Relaxed structures from a DFT study of HfCl4 adsorbed on amorphous InGaZnO4 with 6.9 OH per nm²

They can include metastable forms and reference structures, such as a clean host or a free molecule. Learned potentials proposed many of the starting structures, and made any amorphous part.

A slab (Cl4Ga12H14HfIn12O55Zn12), relaxed in r2SCAN+rVV10 with the first 49 atoms held:
110
Lattice="10.829 0 0 0.3179 10.7511 0 0 0 33" pbc="T T F"
H 6.159 1.301 5.038
H 9.985 6.903 5
O 6.706 1.677 5.732
H 1.831 8.44 5.737
O 10.09 6.826 5.95
H 6.772 5.285 6.134
O 8.868 9.608 6.05
O 2.513 8.651 6.381
H 3.297 10.146 6.561
Zn 3.717 7.121 6.902
Zn 6.086 3.032 7.03
O 6.423 4.947 6.963
O 2.601 5.678 7.016
In 7.698 0.346 7.124
Zn 0.766 6.134 7.088
Ga 9.493 8.29 7.071
O 3.888 10.652 7.162
O 5.386 7.717 7.442
O 4.489 2.702 8.114
O 0.259 7.92 8.051
O 1.716 3.176 8.243
Zn 1.709 9.127 8.236
Ga 4.83 9.322 8.173
O 7.258 2.042 8.269
In 2.622 1.39 8.402
H 9.552 5.044 8.396
O 10.501 5.272 8.447
O 8.415 7.617 8.45
O 6.345 10.305 8.376
In 3.377 4.463 8.578
In 6.727 6.307 8.645
O 9.246 10.389 8.787
O 0.994 0.127 8.881
O 3.435 8.629 9.243
In 5.629 1.426 9.6
O 8.09 4.944 9.619
O 4.987 5.459 9.582
Ga 10.218 0.599 9.681
O 9.913 2.411 9.734
Zn 8.079 2.971 9.749
In 10.23 7.105 9.838
In 7.68 9.351 9.783
In 0.573 3.853 9.89
O 3.678 0.929 10.12
O 2.184 5.177 10.183
Zn 4.381 7.154 10.381
O 6.287 7.765 10.385
O 6.467 2.804 10.964
Zn 2.419 8.977 10.968
O 0.549 8.516 10.887
O 6.59 0.086 10.975
O 1.532 2.342 11.231
O 10.401 5.533 11.198
Zn 5.672 4.568 11.276
Ga 8.681 4.978 11.447
O 9.985 0.342 11.537
O 8.745 8.307 11.477
Ga 2.922 1.212 11.847
O 3.303 7.35 11.903
Ga 7.077 7.527 12.056
Ga 10.249 9.33 12.097
O 8.889 3.295 12.191
O 7.161 5.711 12.193
In 2.3 5.453 12.281
O 2.989 10.159 12.305
In 10.73 2.189 12.537
In 6.523 1.299 12.595
O 4.214 4.559 12.565
O 4.414 1.671 12.912
O 6.018 8.511 13.156
Zn 4.075 8.505 13.269
O 0.967 4.12 13.507
O 1.483 1.302 13.745
O 1.213 6.712 13.697
Ga 4.719 3.294 13.77
O 10.708 9.591 13.866
Zn 1.81 10.167 13.937
O 6.574 2.989 13.976
Ga 8.361 3.464 14.009
O 7.401 0.07 14.056
H 1.778 7.306 14.224
O 9.097 5.101 14.353
O 9.653 2.196 14.478
Ga 6.948 9.243 14.56
Zn 9.187 0.366 14.695
Ga 10.986 5.47 14.676
O 2.954 8.929 14.822
O 8.255 8.088 14.997
In 1.543 2.76 15.142
Cl 4.426 6.463 15.207
O 3.643 3.282 15.299
Zn 10.275 8.525 15.506
Ga 8.455 6.359 15.627
H 3.732 4.125 15.774
O 5.611 9.542 15.806
O 10.27 6.703 15.946
O 0.998 4.5 16.114
H 5.636 10.419 16.211
O 10.173 10.316 16.371
H 0.26 0.759 16.641
O 7.331 5.413 16.611
Hf 3.819 8.52 16.572
O 0.97 1.437 16.796
H 0.664 4.665 17.001
H 6.651 5.936 17.061
H 1.733 0.943 17.185
H 9.645 10.341 17.176
Cl 1.701 8.012 17.545
Cl 3.457 0.012 17.664
Cl 5.206 7.475 18.27

A slab (Cl4Ga12H14HfIn12O55Zn12), relaxed in r2SCAN+rVV10 with the first 49 atoms held:
110
Lattice="10.829 0 0 0.3179 10.7511 0 0 0 33" pbc="T T F"
H 6.159 1.301 5.038
H 9.985 6.903 5
O 6.706 1.677 5.732
H 1.831 8.44 5.737
O 10.09 6.826 5.95
H 6.772 5.285 6.134
O 8.868 9.608 6.05
O 2.513 8.651 6.381
H 3.297 10.146 6.561
Zn 3.717 7.121 6.902
Zn 6.086 3.032 7.03
O 6.423 4.947 6.963
O 2.601 5.678 7.016
In 7.698 0.346 7.124
Zn 0.766 6.134 7.088
Ga 9.493 8.29 7.071
O 3.888 10.652 7.162
O 5.386 7.717 7.442
O 4.489 2.702 8.114
O 0.259 7.92 8.051
O 1.716 3.176 8.243
Zn 1.709 9.127 8.236
Ga 4.83 9.322 8.173
O 7.258 2.042 8.269
In 2.622 1.39 8.402
H 9.552 5.044 8.396
O 10.501 5.272 8.447
O 8.415 7.617 8.45
O 6.345 10.305 8.376
In 3.377 4.463 8.578
In 6.727 6.307 8.645
O 9.246 10.389 8.787
O 0.994 0.127 8.881
O 3.435 8.629 9.243
In 5.629 1.426 9.6
O 8.09 4.944 9.619
O 4.987 5.459 9.582
Ga 10.218 0.599 9.681
O 9.913 2.411 9.734
Zn 8.079 2.971 9.749
In 10.23 7.105 9.838
In 7.68 9.351 9.783
In 0.573 3.853 9.89
O 3.678 0.929 10.12
O 2.184 5.177 10.183
Zn 4.381 7.154 10.381
O 6.287 7.765 10.385
O 6.467 2.804 10.964
Zn 2.419 8.977 10.968
O 6.637 0.117 10.947
O 0.598 8.399 11.022
O 1.53 2.376 11.122
O 10.391 5.539 11.221
Zn 5.697 4.582 11.279
Ga 8.662 4.99 11.429
O 8.801 8.334 11.37
O 10.031 0.307 11.535
Ga 2.887 1.235 11.848
O 3.312 7.333 11.909
Ga 10.258 9.317 12.13
O 8.897 3.299 12.163
O 7.156 5.721 12.188
Ga 7.178 7.576 12.173
In 2.355 5.399 12.256
O 2.993 10.149 12.317
In 10.734 2.176 12.438
In 6.505 1.246 12.602
O 4.275 4.612 12.639
O 4.429 1.677 12.854
Zn 4.173 8.721 12.991
O 6.02 8.765 13.046
H 0.896 7.314 13.272
O 1.638 1.373 13.464
O 0.991 4.081 13.507
Ga 4.702 3.251 13.768
O 1.379 6.649 13.787
O 10.843 9.511 13.903
O 6.56 2.953 14.017
Ga 8.361 3.322 13.959
O 8.161 7.768 13.979
O 7.479 0.09 14.053
Zn 1.864 10.305 14.078
O 9.692 2.092 14.385
O 9.092 4.896 14.506
H 2.506 7.833 14.526
Ga 7.121 9.225 14.493
Ga 0.188 5.341 14.67
O 3.028 8.658 14.693
Zn 9.317 0.295 14.845
In 1.489 2.571 15.107
O 3.546 3.299 15.238
Ga 8.534 6.494 15.229
H 3.544 4.165 15.674
O 10.287 6.729 15.738
Zn 10.768 8.545 15.682
Cl 3.968 0.297 15.929
O 0.768 0.73 15.876
O 6.085 8.657 15.973
O 0.915 4.313 16.135
O 9.168 9.625 16.124
Cl 4.1 6.276 16.314
H 6.561 7.786 16.307
Hf 4.117 8.723 16.548
H 6.624 5.871 16.575
O 7.306 6.552 16.578
H 1.083 0.393 16.723
H 0.514 4.427 17
H 9.01 9.851 17.045
Cl 1.589 8.748 17.314
Cl 4.551 8.845 18.852

A slab (Cl4Ga12H14HfIn12O55Zn12), relaxed in r2SCAN+rVV10 with the first 49 atoms held:
110
Lattice="10.829 0 0 0.3179 10.7511 0 0 0 33" pbc="T T F"
H 6.159 1.301 5.038
H 9.985 6.903 5
O 6.706 1.677 5.732
H 1.831 8.44 5.737
O 10.09 6.826 5.95
H 6.772 5.285 6.134
O 8.868 9.608 6.05
O 2.513 8.651 6.381
H 3.297 10.146 6.561
Zn 3.717 7.121 6.902
Zn 6.086 3.032 7.03
O 6.423 4.947 6.963
O 2.601 5.678 7.016
In 7.698 0.346 7.124
Zn 0.766 6.134 7.088
Ga 9.493 8.29 7.071
O 3.888 10.652 7.162
O 5.386 7.717 7.442
O 4.489 2.702 8.114
O 0.259 7.92 8.051
O 1.716 3.176 8.243
Zn 1.709 9.127 8.236
Ga 4.83 9.322 8.173
O 7.258 2.042 8.269
In 2.622 1.39 8.402
H 9.552 5.044 8.396
O 10.501 5.272 8.447
O 8.415 7.617 8.45
O 6.345 10.305 8.376
In 3.377 4.463 8.578
In 6.727 6.307 8.645
O 9.246 10.389 8.787
O 0.994 0.127 8.881
O 3.435 8.629 9.243
In 5.629 1.426 9.6
O 8.09 4.944 9.619
O 4.987 5.459 9.582
Ga 10.218 0.599 9.681
O 9.913 2.411 9.734
Zn 8.079 2.971 9.749
In 10.23 7.105 9.838
In 7.68 9.351 9.783
In 0.573 3.853 9.89
O 3.678 0.929 10.12
O 2.184 5.177 10.183
Zn 4.381 7.154 10.381
O 6.287 7.765 10.385
O 6.467 2.804 10.964
Zn 2.419 8.977 10.968
O 6.654 0.124 10.936
O 0.585 8.457 10.924
O 1.529 2.355 11.097
O 10.356 5.563 11.235
Zn 5.668 4.579 11.289
Ga 8.631 4.986 11.431
O 8.808 8.337 11.389
O 10.02 0.325 11.536
Ga 2.896 1.21 11.85
O 3.321 7.328 11.924
Ga 10.302 9.324 12.117
O 8.912 3.31 12.182
O 7.127 5.72 12.187
Ga 7.169 7.576 12.166
In 2.352 5.443 12.28
O 2.951 10.121 12.325
In 10.758 2.175 12.448
In 6.573 1.258 12.583
O 4.228 4.507 12.643
H 0.239 6.645 12.679
O 4.466 1.552 12.938
O 6.006 8.759 13.029
Zn 4.112 8.63 13.145
O 0.888 6.675 13.411
O 1.699 1.45 13.454
O 1.059 4.085 13.546
Ga 4.734 3.193 13.782
O 10.877 9.621 13.879
O 6.593 2.938 14.019
Ga 8.388 3.349 13.984
O 8.177 7.775 14.004
O 7.502 0.103 14.058
Zn 1.855 10.399 14.079
O 9.723 2.118 14.399
Ga 7.122 9.235 14.435
H 3.873 0.04 14.518
O 9.09 4.943 14.512
Ga 0.17 5.359 14.655
O 3.786 9.954 14.813
Zn 9.319 0.334 14.863
In 1.573 2.656 15.119
Cl 3.807 7.001 15.143
Ga 8.575 6.543 15.287
O 3.706 3.096 15.355
Zn 10.829 8.51 15.498
O 10.336 6.734 15.812
O 0.969 0.805 15.89
H 4.113 2.522 16.022
O 6.198 8.886 16.043
O 0.796 4.3 16.16
O 9.356 9.679 16.161
H 6.621 7.999 16.382
O 7.249 6.658 16.53
Hf 4.241 8.982 16.632
H 1.293 0.497 16.743
H 1.157 4.752 16.927
Cl 1.734 8.777 17.118
H 9.328 9.903 17.095
H 7.455 6.385 17.427
Cl 4.048 0.484 17.521
Cl 4.747 7.779 18.608

A slab (Cl4Ga12H14HfIn12O55Zn12), relaxed in r2SCAN+rVV10 with the first 49 atoms held:
110
Lattice="10.829 0 0 0.3179 10.7511 0 0 0 33" pbc="T T F"
H 6.159 1.301 5.038
H 9.985 6.903 5
O 6.706 1.677 5.732
H 1.831 8.44 5.737
O 10.09 6.826 5.95
H 6.772 5.285 6.134
O 8.868 9.608 6.05
O 2.513 8.651 6.381
H 3.297 10.146 6.561
Zn 3.717 7.121 6.902
Zn 6.086 3.032 7.03
O 6.423 4.947 6.963
O 2.601 5.678 7.016
In 7.698 0.346 7.124
Zn 0.766 6.134 7.088
Ga 9.493 8.29 7.071
O 3.888 10.652 7.162
O 5.386 7.717 7.442
O 4.489 2.702 8.114
O 0.259 7.92 8.051
O 1.716 3.176 8.243
Zn 1.709 9.127 8.236
Ga 4.83 9.322 8.173
O 7.258 2.042 8.269
In 2.622 1.39 8.402
H 9.552 5.044 8.396
O 10.501 5.272 8.447
O 8.415 7.617 8.45
O 6.345 10.305 8.376
In 3.377 4.463 8.578
In 6.727 6.307 8.645
O 9.246 10.389 8.787
O 0.994 0.127 8.881
O 3.435 8.629 9.243
In 5.629 1.426 9.6
O 8.09 4.944 9.619
O 4.987 5.459 9.582
Ga 10.218 0.599 9.681
O 9.913 2.411 9.734
Zn 8.079 2.971 9.749
In 10.23 7.105 9.838
In 7.68 9.351 9.783
In 0.573 3.853 9.89
O 3.678 0.929 10.12
O 2.184 5.177 10.183
Zn 4.381 7.154 10.381
O 6.287 7.765 10.385
O 6.467 2.804 10.964
Zn 2.419 8.977 10.968
O 6.636 0.118 10.943
O 0.595 8.453 10.918
O 1.529 2.355 11.093
O 10.389 5.534 11.222
Zn 5.683 4.587 11.279
Ga 8.658 4.986 11.432
O 8.813 8.333 11.376
O 10.02 0.317 11.534
Ga 2.885 1.221 11.843
O 3.325 7.345 11.931
Ga 10.307 9.308 12.105
O 8.889 3.296 12.184
O 7.15 5.721 12.189
Ga 7.184 7.577 12.166
In 2.304 5.448 12.261
O 2.954 10.135 12.321
In 10.737 2.186 12.424
In 6.54 1.263 12.584
O 4.21 4.522 12.581
O 4.433 1.566 12.956
O 6.037 8.776 13.033
Zn 4.158 8.681 13.07
O 1.664 1.435 13.447
O 0.919 4.088 13.488
Ga 4.696 3.223 13.75
O 1.363 6.636 13.843
O 10.875 9.598 13.867
O 7.502 0.117 14.046
O 6.561 2.954 14.01
Ga 8.368 3.322 13.983
O 8.185 7.773 13.997
Zn 1.855 10.379 14.08
O 9.731 2.112 14.422
H 2.095 6.859 14.446
Ga 7.151 9.242 14.451
O 9.054 4.899 14.561
H 4.183 10.656 14.603
Ga 0.165 5.359 14.684
Zn 9.316 0.322 14.842
O 3.764 9.804 14.825
In 1.47 2.629 15.092
Cl 4.181 6.79 15.222
O 3.578 3.265 15.256
Ga 8.505 6.505 15.275
Zn 10.773 8.48 15.471
H 3.603 4.119 15.711
O 10.259 6.713 15.789
O 0.993 0.755 15.906
O 0.952 4.362 16.148
O 6.255 8.927 16.085
O 9.322 9.662 16.129
H 6.703 8.045 16.428
O 7.326 6.717 16.649
H 1.408 0.47 16.729
H 6.6 6.089 16.723
Hf 4.298 8.899 16.685
H 0.522 4.449 17.003
Cl 1.789 8.553 16.967
H 9.251 9.861 17.066
Cl 3.941 0.332 17.623
Cl 4.751 7.625 18.619

A slab (Cl4Ga12H14HfIn12O55Zn12), relaxed in r2SCAN+rVV10 with the first 49 atoms held:
110
Lattice="10.829 0 0 0.3179 10.7511 0 0 0 33" pbc="T T F"
H 6.159 1.301 5.038
H 9.985 6.903 5
O 6.706 1.677 5.732
H 1.831 8.44 5.737
O 10.09 6.826 5.95
H 6.772 5.285 6.134
O 8.868 9.608 6.05
O 2.513 8.651 6.381
H 3.297 10.146 6.561
Zn 3.717 7.121 6.902
Zn 6.086 3.032 7.03
O 6.423 4.947 6.963
O 2.601 5.678 7.016
In 7.698 0.346 7.124
Zn 0.766 6.134 7.088
Ga 9.493 8.29 7.071
O 3.888 10.652 7.162
O 5.386 7.717 7.442
O 4.489 2.702 8.114
O 0.259 7.92 8.051
O 1.716 3.176 8.243
Zn 1.709 9.127 8.236
Ga 4.83 9.322 8.173
O 7.258 2.042 8.269
In 2.622 1.39 8.402
H 9.552 5.044 8.396
O 10.501 5.272 8.447
O 8.415 7.617 8.45
O 6.345 10.305 8.376
In 3.377 4.463 8.578
In 6.727 6.307 8.645
O 9.246 10.389 8.787
O 0.994 0.127 8.881
O 3.435 8.629 9.243
In 5.629 1.426 9.6
O 8.09 4.944 9.619
O 4.987 5.459 9.582
Ga 10.218 0.599 9.681
O 9.913 2.411 9.734
Zn 8.079 2.971 9.749
In 10.23 7.105 9.838
In 7.68 9.351 9.783
In 0.573 3.853 9.89
O 3.678 0.929 10.12
O 2.184 5.177 10.183
Zn 4.381 7.154 10.381
O 6.287 7.765 10.385
O 6.467 2.804 10.964
Zn 2.419 8.977 10.968
O 0.579 8.477 10.903
O 6.523 0.08 10.974
O 10.397 5.419 11.208
O 1.534 2.304 11.312
Zn 5.696 4.588 11.261
O 8.817 8.293 11.26
O 9.983 0.348 11.492
Ga 8.685 4.875 11.607
Ga 2.961 1.187 11.762
O 3.291 7.393 11.914
Ga 10.201 9.354 12.024
O 7.131 5.679 12.173
Ga 7.2 7.537 12.153
In 2.27 5.481 12.255
In 10.614 2.236 12.397
O 8.748 3.123 12.415
O 2.845 10.236 12.392
O 4.177 4.639 12.524
In 6.649 1.308 12.594
O 4.322 1.655 12.891
O 6.003 8.551 13.229
Zn 4.114 8.65 13.192
O 1.107 3.995 13.528
O 8.183 10.616 13.587
Ga 4.604 3.303 13.661
O 6.388 2.985 13.843
O 8.409 7.749 13.77
O 10.849 9.509 13.757
O 1.242 6.584 13.869
O 9.216 5.064 14.015
Zn 1.838 10.33 14.116
O 0.279 1.306 14.178
Ga 8.021 3.661 14.329
H 1.916 7.17 14.314
Ga 7.264 9.231 14.445
Zn 9.402 0.461 14.614
Zn 10.524 7.947 14.597
Ga 10.95 5.187 14.717
O 2.822 8.585 14.68
In 1.682 2.591 15.088
O 3.631 3.492 15.244
Ga 8.361 6.505 15.186
O 8.521 2.245 15.407
O 2.436 0.701 15.522
O 7.214 5.091 15.512
H 3.399 0.625 15.59
H 3.201 8.667 15.561
Cl 5.725 0.075 15.705
O 10.138 6.621 15.818
H 4.179 3.243 16.013
O 7.516 8.112 16.012
O 0.63 4.042 16.163
H 6.751 4.861 16.33
O 9.353 10.7 16.482
H 10.816 3.837 16.865
H 7.134 8.32 16.872
H 9.294 9.855 16.937
Hf 7.853 1.528 17.142
Cl 5.91 3.027 17.441
Cl 9.407 2.815 18.402
Cl 7.521 10.692 18.851

A slab (Ga12H14In12O55Zn12), relaxed in r2SCAN+rVV10 with the first 49 atoms held:
105
Lattice="10.829 0 0 0.3179 10.7511 0 0 0 29" pbc="T T F"
H 6.159 1.301 5.038
H 9.985 6.903 5
O 6.706 1.677 5.732
H 1.831 8.44 5.737
O 10.09 6.826 5.95
H 6.772 5.285 6.134
O 8.868 9.608 6.05
O 2.513 8.651 6.381
H 3.297 10.146 6.561
Zn 3.717 7.121 6.902
Zn 6.086 3.032 7.03
O 6.423 4.947 6.963
O 2.601 5.678 7.016
In 7.698 0.346 7.124
Zn 0.766 6.134 7.088
Ga 9.493 8.29 7.071
O 3.888 10.652 7.162
O 5.386 7.717 7.442
O 4.489 2.702 8.114
O 0.259 7.92 8.051
O 1.716 3.176 8.243
Zn 1.709 9.127 8.236
Ga 4.83 9.322 8.173
O 7.258 2.042 8.269
In 2.622 1.39 8.402
H 9.552 5.044 8.396
O 10.501 5.272 8.447
O 8.415 7.617 8.45
O 6.345 10.305 8.376
In 3.377 4.463 8.578
In 6.727 6.307 8.645
O 9.246 10.389 8.787
O 0.994 0.127 8.881
O 3.435 8.629 9.243
In 5.629 1.426 9.6
O 8.09 4.944 9.619
O 4.987 5.459 9.582
Ga 10.218 0.599 9.681
O 9.913 2.411 9.734
Zn 8.079 2.971 9.749
In 10.23 7.105 9.838
In 7.68 9.351 9.783
In 0.573 3.853 9.89
O 3.678 0.929 10.12
O 2.184 5.177 10.183
Zn 4.381 7.154 10.381
O 6.287 7.765 10.385
O 6.467 2.804 10.964
Zn 2.419 8.977 10.968
O 0.562 8.523 10.854
O 6.582 0.081 10.982
O 1.518 2.306 11.213
O 10.396 5.529 11.202
Zn 5.645 4.574 11.302
Ga 8.674 4.97 11.441
O 8.758 8.298 11.414
O 9.945 0.35 11.518
Ga 2.923 1.217 11.835
O 3.292 7.363 11.882
Ga 10.232 9.331 12.027
Ga 7.11 7.538 12.085
O 8.895 3.296 12.211
O 7.173 5.713 12.21
In 2.203 5.545 12.322
O 3.059 10.154 12.286
In 10.729 2.16 12.526
In 6.518 1.269 12.615
O 4.208 4.645 12.65
O 4.411 1.686 12.896
O 5.998 8.501 13.171
Zn 4.101 8.564 13.181
O 0.917 4.024 13.519
O 1.51 1.228 13.725
Ga 4.709 3.296 13.757
O 10.763 9.614 13.754
O 1.266 6.662 13.855
Zn 1.866 10.094 13.897
O 6.568 2.965 13.999
Ga 8.374 3.39 14.019
O 7.391 0.026 14.081
O 9.66 2.104 14.478
O 9.105 4.968 14.542
O 8.402 7.962 14.457
H 2.362 7.879 14.619
Ga 7.003 9.155 14.591
Zn 9.194 0.269 14.69
Ga 0.201 5.442 14.711
O 2.911 8.698 14.74
In 1.49 2.697 15.101
Zn 10.421 8.334 15.12
O 3.617 3.208 15.299
Ga 8.458 6.421 15.513
H 3.714 3.973 15.879
O 10.254 6.702 16.011
H 5.134 8.974 16.002
O 6.088 8.999 16.145
O 0.97 4.382 16.19
O 10.321 10.135 16.274
O 7.008 6.103 16.5
H 0.342 0.482 16.568
H 6.542 6.946 16.616
O 1.068 1.176 16.733
H 0.453 4.42 17
H 1.825 0.69 17.076
H 9.787 10.06 17.071
